Relaxed structures from a DFT study of interstitial H in amorphous In-Zn oxide (In:Zn = 1:3)

They can include metastable forms and reference structures, such as a clean host or a free molecule. Learned potentials proposed many of the starting structures, and made any amorphous part.

A periodic cell (HIn18O81Zn54, charge +1), relaxed in r2SCAN:
154
Lattice="12.4215 0 0 0 12.4215 0 0 0 12.4215" pbc="T T T"
O 5.872 5.388 0.006
Zn 7.35 4.134 0.152
O 3.282 7.192 0.199
Zn 4.834 11.192 0.199
O 10.425 6.597 0.255
Zn 1.357 6.964 0.267
O 10.469 11.799 0.445
O 6.068 0.372 0.542
Zn 10.502 4.585 0.59
O 1.611 4.74 0.595
In 3.818 4.988 0.598
O 0.983 10.225 0.618
H 11.657 0.214 0.683
Zn 0.9 2.676 0.689
O 5.412 9.309 0.831
O 0.003 0.788 1.017
In 4.339 1.53 1.034
O 7.727 7.097 1.527
O 8.238 10.72 1.493
In 1.83 12.1 1.452
O 2.349 1.775 1.642
O 8.76 4.281 1.603
O 4.906 3.439 1.651
O 11.725 3.479 1.696
Zn 11.031 7.574 1.75
O 0.503 7.061 1.944
O 3.905 11.848 1.935
O 8.807 1.224 1.976
Zn 6.243 5.923 1.981
In 4.072 8.189 2.019
In 7.181 9.04 2.085
Zn 7.258 12.38 2.084
Zn 10.098 11.054 2.235
Zn 0.66 9.367 2.396
Zn 11.411 1.619 2.521
O 4.386 6.155 2.454
O 11.094 9.375 2.521
In 0.557 5.036 2.55
Zn 8.816 5.9 2.785
Zn 8.495 2.881 2.951
O 2.412 8.704 3.133
O 1.214 11.209 3.292
O 10.435 6.618 3.376
Zn 2.162 2.347 3.546
Zn 5.074 3.05 3.468
O 2.303 4.331 3.491
O 10.776 12.364 3.521
O 5.643 8.621 3.581
Zn 4.498 12.334 3.705
O 7.159 5.746 3.847
O 8.282 8.904 3.838
O 6.48 11.996 3.839
O 0.359 1.777 3.974
O 6.899 2.514 4.027
O 3.866 1.649 4.166
Zn 3.815 5.523 4.169
Zn 2.649 10.34 4.231
In 10.201 8.598 4.404
Zn 0.153 12.307 4.479
Zn 9.439 0.642 4.586
O 9.652 2.66 4.636
O 12.295 4.741 4.573
Zn 1.676 7.785 4.75
Zn 6.027 10.235 4.718
Zn 11.617 2.97 4.941
Zn 6.78 4.269 4.995
In 7.17 7.554 5.032
O 4.826 4.189 5.095
O 12.199 8.064 5.081
O 4.232 10.987 5.104
Zn 11.238 6.227 5.218
Zn 6.64 0.969 5.258
Zn 1.66 4.575 5.401
O 2.651 6.36 5.609
O 9.235 6.997 5.848
O 2.052 9.379 5.938
Zn 3.989 2.599 5.959
O 10.337 9.98 5.977
O 8.366 0.385 6.119
O 7.084 9.54 6.231
O 2.194 3.054 6.345
O 0.31 11.821 6.322
In 12.408 9.746 6.392
O 5.723 6.894 6.554
O 5.387 1.47 6.763
O 11.255 2.458 6.83
In 9.182 2.824 6.774
O 7.355 3.857 6.777
Zn 3.505 10.381 6.777
In 8.717 10.81 6.94
Zn 3.76 7.367 6.967
O 11.787 5.914 7.109
Zn 11.611 0.604 7.339
Zn 6.517 5.452 7.616
Zn 1.137 5.99 7.794
In 9.667 6.469 7.804
O 4.492 9.061 7.846
Zn 11.665 4.06 7.92
In 6.471 8.455 8.036
Zn 1.719 2.525 8.102
O 10.242 11.832 8.241
Zn 4.366 0.587 8.301
In 6.526 2.45 8.274
O 9.788 4.406 8.289
O 3.185 11.505 8.354
O 2.486 7.069 8.491
O 0.311 9.766 8.46
O 7.671 6.788 8.555
Zn 1.266 11.661 8.584
O 0.575 1.064 8.651
O 8.546 2.102 8.684
O 0.941 4.263 8.771
O 7.872 9.972 8.799
O 3.393 2.119 9.034
O 5.875 4.289 9.137
O 6.042 0.686 9.398
O 10.448 7.527 9.369
Zn 1.055 8.291 9.427
Zn 11.249 10.628 9.424
Zn 9.315 0.518 9.505
Zn 4.011 10.066 9.482
Zn 9.068 8.739 9.905
Zn 6.867 11.35 9.861
Zn 4.251 3.622 10.012
O 5.469 7.441 10.102
In 9.403 3.591 10.227
Zn 6.572 5.824 10.403
O 2.592 9.102 10.406
Zn 12.32 1.153 10.518
In 3.437 7.088 10.466
O 0.307 11.586 10.543
O 10.448 1.681 10.744
Zn 2.887 1.36 10.811
O 3.205 5.006 10.824
Zn 11.142 6.539 10.842
O 0.731 6.82 10.819
O 5.381 10.499 10.755
In 1.033 4.528 10.855
O 10.429 9.801 10.945
O 8.298 12.087 10.975
O 11.22 4.514 11.105
O 8.317 5.266 11.096
Zn 6.306 1.385 11.249
O 1.237 2.415 11.207
Zn 1.926 10.633 11.318
O 4.54 2.306 11.494
Zn 6.025 8.744 11.457
O 7.968 8.68 11.539
O 7.89 2.55 11.58
O 2.997 12.151 11.88
Zn 8.872 10.474 12.032
Zn 11.765 10.564 12.096
Zn 8.549 6.916 12.194
In 9.209 1.042 12.376

A periodic cell (HIn18O81Zn54, charge +1), relaxed in HSE06:
154
Lattice="12.4215 0 0 0 12.4215 0 0 0 12.4215" pbc="T T T"
O 5.874 5.35 0.031
Zn 7.385 4.13 0.158
O 3.284 7.182 0.205
Zn 4.836 11.19 0.196
O 10.429 6.606 0.263
Zn 1.365 6.93 0.276
O 10.457 11.807 0.446
O 6.055 0.376 0.539
Zn 10.509 4.595 0.597
O 1.623 4.726 0.591
In 3.821 4.981 0.604
O 0.969 10.244 0.611
H 11.654 0.217 0.689
Zn 0.897 2.668 0.684
O 5.403 9.304 0.838
O -0.001 0.78 1.019
In 4.324 1.521 1.022
In 1.833 12.099 1.441
O 7.713 7.103 1.522
O 8.231 10.707 1.497
O 2.339 1.759 1.633
O 8.768 4.288 1.618
O 4.852 3.419 1.659
O 11.734 3.484 1.698
Zn 11.051 7.559 1.776
O 8.794 1.231 1.943
O 0.506 7.017 1.95
O 3.897 11.865 1.928
Zn 6.24 5.929 1.992
In 4.07 8.186 2.018
In 7.177 9.035 2.087
Zn 7.255 12.377 2.073
Zn 10.095 11.053 2.233
O 4.382 6.162 2.446
Zn 0.657 9.403 2.393
Zn 11.428 1.611 2.523
O 11.097 9.375 2.532
In 0.565 5.014 2.553
Zn 8.809 5.918 2.786
Zn 8.5 2.868 2.95
O 2.409 8.705 3.118
O 1.226 11.226 3.281
O 10.422 6.633 3.394
Zn 2.167 2.339 3.534
Zn 5.078 3.028 3.468
O 2.298 4.324 3.489
O 10.762 12.371 3.522
O 5.65 8.618 3.567
Zn 4.493 12.327 3.703
O 8.287 8.877 3.828
O 6.47 12 3.83
O 7.161 5.753 3.856
O 0.356 1.783 3.982
O 6.904 2.517 4.03
O 3.861 1.64 4.171
Zn 3.812 5.522 4.16
Zn 2.643 10.332 4.227
In 10.199 8.595 4.408
Zn 0.15 12.308 4.465
Zn 9.446 0.654 4.611
O 12.294 4.745 4.571
O 9.649 2.662 4.659
Zn 6.027 10.232 4.705
Zn 1.675 7.799 4.756
Zn 11.62 2.977 4.952
Zn 6.77 4.27 4.998
In 7.183 7.551 5.029
O 4.824 4.188 5.074
O 12.195 8.077 5.088
O 4.23 10.973 5.095
Zn 11.252 6.238 5.227
Zn 6.645 0.965 5.26
Zn 1.664 4.582 5.389
O 2.658 6.369 5.598
O 9.243 6.995 5.863
O 2.034 9.4 5.93
Zn 3.987 2.609 5.95
O 10.329 9.959 5.987
O 8.351 0.337 6.111
O 7.095 9.529 6.21
O 0.276 11.818 6.308
O 2.202 3.084 6.364
In 12.396 9.751 6.391
O 5.745 6.885 6.55
O 5.393 1.49 6.768
O 11.245 2.475 6.842
In 9.193 2.88 6.785
O 7.363 3.874 6.78
Zn 3.512 10.363 6.77
In 8.719 10.802 6.932
Zn 3.783 7.333 6.975
O 11.801 5.919 7.123
Zn 11.602 0.61 7.341
Zn 6.548 5.466 7.649
Zn 1.145 5.973 7.834
In 9.676 6.488 7.811
O 4.511 9.046 7.838
Zn 11.662 4.076 7.928
In 6.487 8.464 8
Zn 1.724 2.53 8.11
O 10.232 11.838 8.24
Zn 4.376 0.593 8.305
In 6.536 2.456 8.263
O 9.786 4.431 8.304
O 3.201 11.498 8.343
O 0.313 9.764 8.447
O 7.683 6.829 8.546
O 2.499 7.062 8.503
O 0.578 1.056 8.636
Zn 1.278 11.661 8.563
O 8.548 2.125 8.664
O 0.933 4.256 8.796
O 7.863 9.981 8.775
O 3.391 2.111 9.041
O 5.877 4.275 9.139
O 6.057 0.702 9.39
O 10.439 7.523 9.38
Zn 1.079 8.301 9.423
Zn 11.252 10.632 9.408
Zn 9.302 0.536 9.493
Zn 4.017 10.048 9.472
Zn 9.056 8.742 9.902
Zn 6.863 11.352 9.858
Zn 4.248 3.614 10.015
O 5.452 7.414 10.134
In 9.402 3.602 10.23
O 2.601 9.099 10.413
Zn 12.313 1.155 10.495
Zn 6.533 5.795 10.452
In 3.432 7.079 10.482
O 0.312 11.585 10.527
O 10.44 1.689 10.736
O 5.383 10.493 10.745
Zn 2.878 1.362 10.818
O 3.207 5.003 10.832
Zn 11.152 6.539 10.85
O 0.739 6.807 10.82
In 1.036 4.523 10.867
O 10.42 9.819 10.928
O 8.294 12.094 10.969
O 11.217 4.511 11.11
O 8.311 5.268 11.096
O 1.224 2.414 11.203
Zn 6.304 1.39 11.251
Zn 1.92 10.63 11.321
O 4.534 2.296 11.496
Zn 6.025 8.743 11.456
O 7.967 8.682 11.537
O 7.903 2.55 11.568
O 2.993 12.145 11.879
Zn 8.868 10.479 12.029
Zn 11.754 10.595 12.075
Zn 8.557 6.923 12.201
In 9.207 1.038 12.358

A periodic cell (In18O81Zn54), relaxed in r2SCAN:
153
Lattice="12.4215 0 0 0 12.4215 0 0 0 12.4215" pbc="T T T"
In 9.296 1.073 0.059
Zn 7.324 4.165 0.125
O 3.203 7.308 0.185
Zn 1.259 7.675 0.212
O 10.385 6.571 0.291
Zn 4.779 11.145 0.266
O 0.893 9.777 0.478
O 10.312 11.735 0.532
O 1.74 4.496 0.608
Zn 10.538 4.551 0.629
In 3.768 5.182 0.584
O 5.939 0.355 0.657
Zn 1.041 2.526 0.668
O 0.221 0.671 0.813
O 5.435 9.255 0.809
In 4.516 1.837 0.99
O 7.662 7.034 1.528
In 1.933 12.076 1.459
O 11.771 3.377 1.636
O 8.749 4.287 1.59
O 8.151 10.676 1.554
O 2.597 1.698 1.681
O 5.077 3.681 1.729
O 0.491 6.947 1.834
Zn 11.045 7.493 1.816
Zn 6.181 5.832 1.991
In 4.02 8.31 2.039
O 8.713 1.205 2.064
In 7.137 8.975 2.109
O 3.773 11.244 2.093
Zn 7.224 12.331 2.123
Zn 11.613 1.345 2.304
Zn 10.031 10.967 2.298
In 0.657 4.956 2.434
Zn 0.565 9.42 2.45
O 4.34 6.259 2.452
O 11.035 9.307 2.593
Zn 8.77 5.897 2.792
Zn 8.462 2.926 2.943
O 2.304 8.661 3.135
O 1.142 11.195 3.256
O 10.389 6.574 3.441
Zn 5.064 3.052 3.514
O 2.374 4.274 3.485
O 10.78 12.334 3.494
Zn 2.2 2.301 3.562
O 5.593 8.648 3.621
Zn 4.458 12.285 3.594
O 8.254 8.848 3.846
O 0.391 1.725 3.898
O 7.11 5.736 3.864
O 6.422 11.998 3.865
O 6.889 2.521 4.05
Zn 2.662 10.333 4.143
O 3.915 1.605 4.175
Zn 3.827 5.54 4.16
Zn 9.379 0.735 4.41
O 12.352 4.691 4.477
In 10.148 8.529 4.488
Zn 0.118 12.285 4.496
O 9.628 2.721 4.612
Zn 11.591 2.935 4.797
Zn 1.653 7.767 4.769
Zn 5.96 10.251 4.765
Zn 6.781 4.262 5.028
O 4.814 4.2 5.13
In 7.12 7.552 5.051
O 12.174 8.037 5.116
O 4.176 11.027 5.116
Zn 11.315 6.162 5.173
Zn 6.615 0.964 5.265
Zn 1.674 4.529 5.373
O 2.641 6.34 5.607
O 9.146 7.026 5.907
O 2.023 9.39 5.907
Zn 3.986 2.595 5.989
O 10.325 9.985 5.99
O 8.405 0.437 6.055
O 7.067 9.584 6.248
O 0.294 11.838 6.338
O 2.195 3.045 6.391
In 12.396 9.757 6.383
O 5.698 6.898 6.571
O 5.396 1.482 6.778
O 11.269 2.459 6.751
In 9.186 2.763 6.765
O 7.375 3.841 6.798
Zn 3.455 10.388 6.767
In 8.715 10.86 6.929
Zn 3.739 7.377 6.968
O 11.774 5.865 7.066
Zn 11.593 0.629 7.359
Zn 6.508 5.442 7.604
Zn 1.117 5.967 7.792
In 9.659 6.439 7.823
O 4.485 9.08 7.827
Zn 11.678 4.016 7.894
In 6.47 8.459 8.046
Zn 1.713 2.537 8.173
Zn 4.38 0.578 8.29
In 6.535 2.448 8.306
O 9.808 4.375 8.306
O 10.214 11.869 8.266
O 0.296 9.796 8.449
O 3.171 11.52 8.355
O 2.446 7.086 8.467
O 7.647 6.765 8.569
Zn 1.255 11.695 8.579
O 0.535 1.082 8.689
O 8.556 2.09 8.714
O 0.918 4.28 8.818
O 7.895 9.966 8.799
O 3.415 2.108 9.047
O 5.858 4.29 9.12
O 6.063 0.644 9.373
O 10.449 7.504 9.388
Zn 1.01 8.304 9.407
Zn 11.259 10.661 9.439
Zn 4.024 10.087 9.474
Zn 9.301 0.512 9.586
Zn 6.878 11.302 9.845
Zn 9.126 8.78 9.939
Zn 4.241 3.646 10.018
O 5.447 7.473 10.064
In 9.43 3.585 10.253
Zn 6.567 5.849 10.367
In 3.407 7.131 10.446
O 2.58 9.125 10.355
Zn 12.368 1.146 10.64
O 0.34 11.584 10.56
Zn 2.967 1.308 10.831
O 10.47 1.668 10.792
O 3.204 5.058 10.798
O 0.719 6.904 10.844
O 5.382 10.5 10.766
In 1.049 4.565 10.928
Zn 11.15 6.549 10.894
O 10.421 9.899 10.953
O 11.246 4.521 11.132
O 8.307 5.253 11.082
O 8.192 12.167 11.057
O 1.348 2.416 11.152
Zn 6.44 1.234 11.261
Zn 1.899 10.604 11.341
O 4.672 2.285 11.416
Zn 6.041 8.735 11.443
O 7.985 8.68 11.549
O 7.92 2.532 11.656
O 3.036 12.077 11.915
Zn 8.856 10.503 12.082
Zn 8.53 6.903 12.207
Zn 11.769 10.819 12.181
O 5.83 5.429 12.34

A periodic cell (In18O81Zn54), relaxed in HSE06:
153
Lattice="12.4215 0 0 0 12.4215 0 0 0 12.4215" pbc="T T T"
In 9.296 1.055 0.018
Zn 7.353 4.159 0.128
O 3.206 7.291 0.186
Zn 1.26 7.644 0.215
O 10.39 6.584 0.297
Zn 4.772 11.151 0.277
O 0.859 9.73 0.454
O 10.312 11.726 0.514
O 1.749 4.501 0.606
Zn 10.538 4.565 0.636
In 3.773 5.175 0.585
O 5.929 0.367 0.656
Zn 1.031 2.532 0.669
O 0.221 0.68 0.834
O 5.422 9.257 0.823
In 4.512 1.839 0.979
O 7.654 7.046 1.53
In 1.939 12.116 1.462
O 11.779 3.399 1.644
O 8.752 4.29 1.609
O 8.147 10.667 1.554
O 2.604 1.715 1.673
O 5.05 3.663 1.731
O 0.494 6.919 1.839
Zn 11.061 7.488 1.837
O 8.717 1.215 1.993
Zn 6.184 5.838 1.996
In 4.026 8.291 2.038
In 7.136 8.977 2.113
O 3.761 11.283 2.095
Zn 7.236 12.339 2.112
Zn 11.605 1.355 2.313
Zn 10.034 10.973 2.285
In 0.663 4.947 2.438
O 4.342 6.253 2.441
Zn 0.57 9.446 2.43
O 11.04 9.314 2.605
Zn 8.767 5.91 2.795
Zn 8.487 2.889 2.943
O 2.314 8.665 3.116
O 1.151 11.208 3.233
Zn 5.077 3.037 3.516
O 2.365 4.28 3.485
O 10.38 6.589 3.455
O 10.76 12.345 3.494
Zn 2.203 2.309 3.555
O 5.602 8.641 3.608
Zn 4.468 12.287 3.608
O 8.259 8.829 3.841
O 0.39 1.733 3.901
O 7.115 5.744 3.871
O 6.426 12 3.856
O 6.903 2.517 4.05
Zn 2.668 10.337 4.121
O 3.909 1.607 4.175
Zn 3.827 5.54 4.152
Zn 9.423 0.708 4.513
O 12.348 4.699 4.481
In 10.148 8.531 4.488
Zn 0.122 12.287 4.471
O 9.633 2.697 4.645
Zn 11.603 2.942 4.819
Zn 1.653 7.794 4.769
Zn 5.969 10.245 4.751
Zn 6.781 4.258 5.021
O 4.819 4.201 5.112
In 7.134 7.548 5.05
O 12.17 8.05 5.126
O 4.184 11.011 5.108
Zn 11.329 6.177 5.185
Zn 6.625 0.96 5.266
Zn 1.678 4.549 5.366
O 2.65 6.36 5.589
O 9.155 7.021 5.917
O 2.003 9.425 5.887
Zn 3.984 2.61 5.979
O 10.313 9.96 6.005
O 8.377 0.371 6.074
O 7.072 9.56 6.235
O 0.25 11.837 6.31
O 2.202 3.079 6.406
In 12.385 9.767 6.381
O 5.714 6.889 6.564
O 5.398 1.502 6.779
O 11.263 2.473 6.776
In 9.204 2.835 6.785
O 7.384 3.857 6.794
Zn 3.457 10.375 6.757
In 8.71 10.832 6.933
Zn 3.754 7.348 6.971
O 11.787 5.872 7.085
Zn 11.591 0.628 7.363
Zn 6.524 5.45 7.624
Zn 1.12 5.954 7.842
In 9.658 6.457 7.827
O 4.493 9.066 7.818
Zn 11.676 4.035 7.912
In 6.471 8.457 8.021
Zn 1.716 2.536 8.176
Zn 4.386 0.587 8.293
In 6.544 2.451 8.289
O 9.805 4.401 8.321
O 3.186 11.513 8.345
O 10.204 11.866 8.263
O 0.299 9.794 8.438
O 2.459 7.079 8.478
O 7.648 6.791 8.565
Zn 1.271 11.684 8.593
O 0.545 1.064 8.681
O 8.557 2.117 8.691
O 0.913 4.27 8.846
O 7.871 9.966 8.781
O 3.409 2.099 9.055
O 5.86 4.275 9.115
O 6.076 0.661 9.361
O 10.429 7.496 9.397
Zn 1.034 8.315 9.406
Zn 11.258 10.661 9.422
Zn 4.024 10.07 9.465
Zn 9.288 0.531 9.559
Zn 6.865 11.305 9.843
Zn 9.1 8.772 9.935
Zn 4.24 3.638 10.015
O 5.432 7.457 10.086
In 9.426 3.596 10.259
Zn 6.545 5.833 10.393
O 2.589 9.118 10.366
In 3.405 7.12 10.457
Zn 12.363 1.139 10.625
O 0.34 11.573 10.557
Zn 2.953 1.311 10.842
O 10.463 1.674 10.774
O 3.205 5.054 10.802
O 0.723 6.887 10.835
O 5.375 10.5 10.762
In 1.053 4.561 10.943
Zn 11.153 6.545 10.897
O 10.398 9.902 10.922
O 8.191 12.168 11.038
O 11.241 4.516 11.137
O 8.305 5.258 11.083
O 1.331 2.415 11.157
Zn 6.436 1.246 11.255
O 4.66 2.276 11.416
Zn 6.03 8.741 11.447
Zn 1.889 10.585 11.367
O 7.973 8.679 11.55
O 7.932 2.536 11.629
O 3.016 12.07 11.924
Zn 8.848 10.502 12.075
Zn 8.535 6.91 12.219
Zn 11.748 10.78 12.153
O 5.832 5.402 12.358

A periodic cell (HIn18O81Zn54, charge +1), relaxed in r2SCAN:
154
Lattice="12.4215 0 0 0 12.4215 0 0 0 12.4215" pbc="T T T"
Zn 7.318 4.139 0.159
O 3.228 7.295 0.196
Zn 1.296 7.649 0.206
O 10.39 6.575 0.255
Zn 4.776 11.131 0.259
O 0.928 9.796 0.504
O 10.519 11.798 0.467
O 5.92 0.352 0.642
O 1.698 4.533 0.621
Zn 10.515 4.561 0.608
In 3.772 5.147 0.609
H 11.735 0.151 0.701
Zn 0.997 2.58 0.701
O 5.466 9.259 0.814
O 0.115 0.69 1.041
In 4.401 1.746 0.991
O 7.723 7.079 1.541
O 8.232 10.72 1.481
In 1.902 11.985 1.476
O 8.76 4.268 1.602
O 2.469 1.638 1.683
O 11.76 3.416 1.665
O 4.973 3.595 1.677
O 0.48 7.026 1.843
Zn 11.007 7.523 1.769
O 8.752 1.204 1.987
Zn 6.21 5.935 1.988
In 4.053 8.305 2.046
In 7.186 9.027 2.093
O 3.783 11.243 2.081
Zn 7.239 12.359 2.095
Zn 10.09 11.047 2.244
Zn 11.492 1.6 2.513
In 0.642 5.028 2.457
O 4.361 6.246 2.455
Zn 0.581 9.315 2.483
O 11.032 9.342 2.538
Zn 8.79 5.878 2.797
Zn 8.503 2.879 2.955
O 2.348 8.641 3.162
O 1.13 11.146 3.271
O 10.403 6.602 3.405
Zn 5.101 3.054 3.474
O 2.354 4.298 3.473
O 10.78 12.391 3.503
Zn 2.202 2.322 3.563
O 5.629 8.645 3.599
Zn 4.471 12.275 3.586
O 6.441 11.997 3.831
O 7.127 5.753 3.857
O 8.258 8.922 3.854
O 0.404 1.761 3.992
O 6.914 2.524 4.044
O 3.925 1.606 4.124
Zn 3.83 5.536 4.156
Zn 2.67 10.321 4.16
In 10.162 8.568 4.437
O 12.341 4.731 4.491
Zn 0.146 12.292 4.484
Zn 9.432 0.666 4.564
O 9.667 2.678 4.635
Zn 5.987 10.252 4.741
Zn 1.677 7.769 4.807
Zn 11.632 2.982 4.92
Zn 6.776 4.279 5.017
In 7.14 7.567 5.038
O 4.817 4.184 5.094
O 12.184 8.061 5.076
O 4.199 11.019 5.107
Zn 6.613 0.962 5.248
Zn 11.288 6.199 5.178
Zn 1.676 4.549 5.37
O 2.658 6.333 5.624
Zn 3.988 2.587 5.948
O 9.195 7.023 5.864
O 2.024 9.402 5.924
O 10.323 9.999 5.97
O 8.359 0.397 6.098
O 7.061 9.56 6.241
O 0.293 11.838 6.338
O 2.197 3.044 6.359
In 12.388 9.755 6.374
O 5.72 6.888 6.572
O 5.384 1.478 6.765
O 11.26 2.477 6.819
In 9.183 2.828 6.778
O 7.36 3.864 6.793
Zn 3.488 10.378 6.761
In 8.699 10.826 6.935
Zn 3.765 7.348 6.983
O 11.79 5.872 7.07
Zn 11.575 0.625 7.346
Zn 6.537 5.461 7.643
Zn 1.135 5.955 7.788
In 9.68 6.464 7.795
O 4.478 9.064 7.837
Zn 11.668 4.047 7.957
In 6.46 8.457 8.04
Zn 1.71 2.533 8.129
Zn 4.364 0.584 8.288
In 6.518 2.452 8.286
O 9.792 4.405 8.307
O 3.174 11.511 8.347
O 10.206 11.862 8.251
O 0.285 9.801 8.447
O 2.455 7.076 8.476
Zn 1.25 11.67 8.485
O 7.687 6.81 8.569
O 0.555 1.056 8.657
O 8.538 2.111 8.698
O 0.934 4.267 8.828
O 7.868 9.972 8.8
O 3.382 2.102 9.047
O 5.853 4.289 9.135
O 6.047 0.66 9.381
O 10.475 7.513 9.365
Zn 1.016 8.3 9.387
Zn 11.236 10.667 9.425
Zn 9.271 0.519 9.538
Zn 4.005 10.074 9.474
Zn 6.845 11.315 9.845
Zn 9.059 8.697 9.89
Zn 4.223 3.632 10.01
O 5.435 7.438 10.07
In 9.394 3.592 10.246
Zn 6.529 5.82 10.42
O 2.563 9.121 10.367
Zn 12.321 1.141 10.53
In 3.393 7.112 10.456
O 0.265 11.576 10.596
Zn 2.898 1.313 10.822
O 10.442 1.675 10.758
O 3.201 5.036 10.827
O 0.728 6.902 10.843
O 5.358 10.497 10.77
In 1.043 4.556 10.935
Zn 11.157 6.54 10.864
O 10.351 9.844 10.91
O 8.219 12.127 11.03
O 11.234 4.512 11.122
O 8.286 5.243 11.094
O 1.261 2.381 11.203
Zn 6.357 1.283 11.26
Zn 1.87 10.636 11.286
O 4.591 2.272 11.43
Zn 6.01 8.718 11.436
O 7.953 8.654 11.519
O 7.876 2.526 11.628
O 2.976 12.094 11.943
Zn 8.815 10.466 12.019
Zn 11.722 10.472 12.104
Zn 8.523 6.894 12.197
In 9.25 1.043 12.412
O 5.85 5.434 12.403

A periodic cell (HIn18O81Zn54, charge +1), relaxed in HSE06:
154
Lattice="12.4215 0 0 0 12.4215 0 0 0 12.4215" pbc="T T T"
O 5.848 5.393 0.003
Zn 7.354 4.135 0.161
O 3.228 7.279 0.199
Zn 1.294 7.633 0.211
O 10.393 6.586 0.263
Zn 4.771 11.134 0.264
O 0.897 9.752 0.479
O 10.516 11.806 0.471
O 5.907 0.364 0.644
O 1.704 4.529 0.619
Zn 10.521 4.572 0.615
In 3.769 5.141 0.614
H 11.741 0.147 0.71
Zn 0.991 2.581 0.698
O 5.453 9.258 0.823
O 0.116 0.68 1.047
In 4.396 1.75 0.981
O 7.707 7.081 1.533
O 8.226 10.707 1.484
In 1.917 12.015 1.48
O 8.767 4.274 1.616
O 2.472 1.648 1.674
O 11.768 3.421 1.672
O 4.927 3.581 1.691
O 0.486 6.987 1.846
Zn 11.03 7.513 1.791
O 8.748 1.21 1.951
Zn 6.207 5.93 1.996
In 4.056 8.288 2.043
In 7.182 9.019 2.091
O 3.778 11.276 2.084
Zn 7.241 12.358 2.085
Zn 10.089 11.046 2.243
O 4.359 6.244 2.447
Zn 11.503 1.591 2.515
In 0.646 5.012 2.46
Zn 0.587 9.35 2.462
O 11.039 9.346 2.55
Zn 8.785 5.897 2.793
Zn 8.508 2.863 2.953
O 2.353 8.647 3.141
O 1.141 11.165 3.253
O 10.395 6.614 3.417
Zn 5.103 3.035 3.481
O 2.343 4.299 3.475
O 10.766 12.396 3.51
Zn 2.202 2.326 3.559
O 5.639 8.637 3.583
Zn 4.479 12.275 3.604
O 8.267 8.888 3.838
O 6.444 12.001 3.825
O 7.132 5.757 3.864
O 0.401 1.763 3.998
O 6.919 2.526 4.047
O 3.915 1.603 4.132
Zn 3.827 5.536 4.149
Zn 2.674 10.322 4.143
In 10.165 8.566 4.438
O 12.336 4.734 4.493
Zn 0.144 12.29 4.474
Zn 9.441 0.674 4.598
O 9.663 2.677 4.66
Zn 5.997 10.243 4.723
Zn 1.677 7.792 4.803
Zn 11.637 2.986 4.931
Zn 6.768 4.278 5.019
In 7.157 7.559 5.033
O 4.817 4.186 5.08
O 12.181 8.068 5.088
O 4.209 10.998 5.098
Zn 11.297 6.208 5.189
Zn 6.622 0.959 5.253
Zn 1.677 4.567 5.364
O 2.665 6.351 5.607
Zn 3.984 2.602 5.945
O 9.212 7.015 5.874
O 2.005 9.432 5.906
O 10.317 9.978 5.978
O 8.344 0.345 6.095
O 7.077 9.543 6.219
O 0.265 11.834 6.331
O 2.201 3.077 6.376
In 12.377 9.755 6.373
O 5.742 6.879 6.564
Zn 3.498 10.355 6.75
O 5.388 1.5 6.77
O 11.251 2.49 6.833
In 9.196 2.888 6.791
O 7.369 3.882 6.795
In 8.702 10.813 6.929
Zn 3.784 7.315 6.988
O 11.805 5.876 7.088
Zn 11.563 0.629 7.354
Zn 6.562 5.475 7.672
Zn 1.139 5.941 7.839
In 9.688 6.483 7.802
O 4.495 9.048 7.83
Zn 11.665 4.062 7.965
In 6.473 8.465 8.003
Zn 1.711 2.535 8.137
Zn 4.374 0.592 8.291
In 6.528 2.459 8.274
O 9.79 4.43 8.321
O 3.192 11.504 8.329
O 10.196 11.865 8.252
O 0.29 9.801 8.434
Zn 1.266 11.67 8.43
O 2.47 7.069 8.486
O 0.559 1.043 8.647
O 7.697 6.849 8.555
O 8.541 2.135 8.678
O 7.852 9.983 8.776
O 0.925 4.257 8.855
O 3.376 2.091 9.055
O 5.852 4.275 9.134
O 6.062 0.678 9.372
O 10.461 7.511 9.376
Zn 1.043 8.313 9.384
Zn 11.244 10.673 9.416
Zn 9.26 0.538 9.524
Zn 4.007 10.058 9.463
Zn 6.838 11.319 9.842
Zn 9.042 8.702 9.886
Zn 4.218 3.622 10.011
O 5.418 7.415 10.1
In 9.394 3.602 10.25
O 2.575 9.116 10.375
Zn 12.316 1.133 10.516
Zn 6.49 5.793 10.463
In 3.388 7.101 10.47
O 0.26 11.569 10.598
Zn 2.884 1.312 10.83
O 10.434 1.682 10.75
O 3.199 5.03 10.832
O 0.735 6.888 10.836
O 5.355 10.498 10.764
In 1.044 4.552 10.95
Zn 11.165 6.542 10.87
O 10.333 9.86 10.892
O 8.215 12.132 11.023
O 11.229 4.51 11.128
O 8.28 5.245 11.09
O 1.246 2.378 11.204
Zn 6.357 1.291 11.258
Zn 1.853 10.621 11.3
O 4.581 2.261 11.43
Zn 6.004 8.723 11.435
O 7.946 8.656 11.519
O 7.889 2.525 11.614
Zn 8.806 10.467 12.015
O 2.957 12.084 11.951
Zn 11.704 10.482 12.089
Zn 8.53 6.902 12.201
In 9.249 1.035 12.391
